Relaxed structures from a DFT study of the reaction H* + H* → H2(g) (recombinative desorption; both atoms leave one Ge atom) with both atoms from the first of two neighbouring top atoms that aren't dimerised (GeH-H and GeH-H) on H-covered Ge(001)-2×1, strained by −3.0% in its plane

They can include metastable forms and reference structures, such as a clean host or a free molecule. Learned potentials proposed many of the starting structures, and made any amorphous part.

A slab (Ge112H50), relaxed in r2SCAN+rVV10 with the first 64 atoms held:
162
Lattice="15.5209 0 0 0 15.5209 0 0 0 25" pbc="T T F"
H 1.94 0.792 6
H 5.82 0.792 6
H 9.701 0.792 6
H 13.581 0.792 6
H 1.94 3.088 6
H 5.82 3.088 6
H 9.701 3.088 6
H 13.581 3.088 6
H 1.94 4.672 6
H 5.82 4.672 6
H 9.701 4.672 6
H 13.581 4.672 6
H 1.94 6.968 6
H 5.82 6.968 6
H 9.701 6.968 6
H 13.581 6.968 6
H 1.94 8.552 6
H 5.82 8.552 6
H 9.701 8.552 6
H 13.581 8.552 6
H 1.94 10.849 6
H 5.82 10.849 6
H 9.701 10.849 6
H 13.581 10.849 6
H 1.94 12.433 6
H 5.82 12.433 6
H 9.701 12.433 6
H 13.581 12.433 6
H 1.94 14.729 6
H 5.82 14.729 6
H 9.701 14.729 6
H 13.581 14.729 6
Ge 1.94 1.94 7.026
Ge 5.82 1.94 7.026
Ge 9.701 1.94 7.026
Ge 13.581 1.94 7.026
Ge 1.94 5.82 7.026
Ge 5.82 5.82 7.026
Ge 9.701 5.82 7.026
Ge 13.581 5.82 7.026
Ge 1.94 9.701 7.026
Ge 5.82 9.701 7.026
Ge 9.701 9.701 7.026
Ge 13.581 9.701 7.026
Ge 1.94 13.581 7.026
Ge 5.82 13.581 7.026
Ge 9.701 13.581 7.026
Ge 13.581 13.581 7.026
Ge 0 1.94 8.47
Ge 3.88 1.94 8.47
Ge 7.76 1.94 8.47
Ge 11.641 1.94 8.47
Ge 0 5.82 8.47
Ge 3.88 5.82 8.47
Ge 7.76 5.82 8.47
Ge 11.641 5.82 8.47
Ge 0 9.701 8.47
Ge 3.88 9.701 8.47
Ge 7.76 9.701 8.47
Ge 11.641 9.701 8.47
Ge 0 13.581 8.47
Ge 3.88 13.581 8.47
Ge 7.76 13.581 8.47
Ge 11.641 13.581 8.47
Ge 3.91 0 9.909
Ge 7.729 0 9.908
Ge 11.672 0 9.908
Ge 15.491 0 9.909
Ge 3.902 3.876 9.9
Ge 7.747 3.885 9.918
Ge 11.653 3.884 9.918
Ge 15.499 3.876 9.9
Ge 3.909 7.76 9.908
Ge 7.721 7.761 9.908
Ge 11.68 7.76 9.908
Ge 15.492 7.761 9.908
Ge 3.902 11.645 9.9
Ge 7.748 11.637 9.918
Ge 11.654 11.636 9.918
Ge 15.499 11.645 9.9
Ge 1.94 0 11.277
Ge 9.7 0 11.274
Ge 1.94 3.879 11.277
Ge 9.7 3.92 11.331
Ge 1.94 7.76 11.276
Ge 9.701 7.761 11.261
Ge 1.94 11.642 11.277
Ge 9.701 11.601 11.331
Ge 5.821 0 11.428
Ge 13.58 0 11.428
Ge 5.813 3.863 11.399
Ge 13.588 3.863 11.399
Ge 5.815 7.761 11.429
Ge 13.586 7.76 11.429
Ge 5.813 11.658 11.399
Ge 13.588 11.658 11.399
Ge 1.94 1.94 12.679
Ge 9.7 1.941 12.682
Ge 1.94 5.819 12.677
Ge 9.7 5.891 12.743
Ge 9.7 9.63 12.744
Ge 1.94 9.701 12.677
Ge 1.94 13.581 12.679
Ge 9.7 13.58 12.682
Ge 5.82 1.942 12.908
Ge 13.581 1.941 12.908
Ge 5.81 5.788 12.876
Ge 13.591 5.788 12.876
Ge 5.81 9.733 12.876
Ge 13.591 9.732 12.876
Ge 5.82 13.58 12.908
Ge 13.581 13.579 12.908
Ge 0.095 1.941 14.246
Ge 3.784 1.941 14.246
Ge 7.857 1.942 14.249
Ge 11.544 1.941 14.249
Ge 0.09 5.816 14.236
Ge 3.79 5.816 14.236
Ge 0.09 9.705 14.236
Ge 3.79 9.705 14.236
Ge 0.095 13.58 14.246
Ge 3.785 13.579 14.247
Ge 7.857 13.58 14.249
Ge 11.544 13.579 14.249
Ge 7.809 5.818 14.253
Ge 11.592 5.817 14.252
Ge 7.808 9.704 14.252
Ge 11.592 9.704 14.253
Ge 0.699 3.883 15.55
Ge 3.18 3.883 15.549
Ge 0.701 7.76 15.532
Ge 3.179 7.761 15.532
Ge 0.7 11.637 15.549
Ge 3.18 11.637 15.55
Ge 0.699 0 15.551
Ge 3.181 0 15.551
Ge 8.46 0 15.557
Ge 10.941 0 15.557
Ge 8.46 3.885 15.556
Ge 10.942 3.885 15.554
Ge 8.459 11.637 15.555
Ge 10.941 11.636 15.555
Ge 7.598 7.761 15.658
Ge 11.803 7.76 15.658
H 6.184 7.761 16.255
H 13.217 7.76 16.255
H 8.587 7.762 16.825
H 10.814 7.758 16.825
H 0.12 -0.001 16.974
H 3.76 0.001 16.974
H 7.88 0 16.979
H 11.521 0 16.979
H 0.118 3.884 16.972
H 3.761 3.885 16.972
H 7.885 3.879 16.98
H 11.518 3.879 16.979
H 0.141 7.76 16.962
H 3.739 7.761 16.962
H 0.118 11.635 16.971
H 3.761 11.637 16.972
H 7.883 11.642 16.979
H 11.516 11.642 16.98
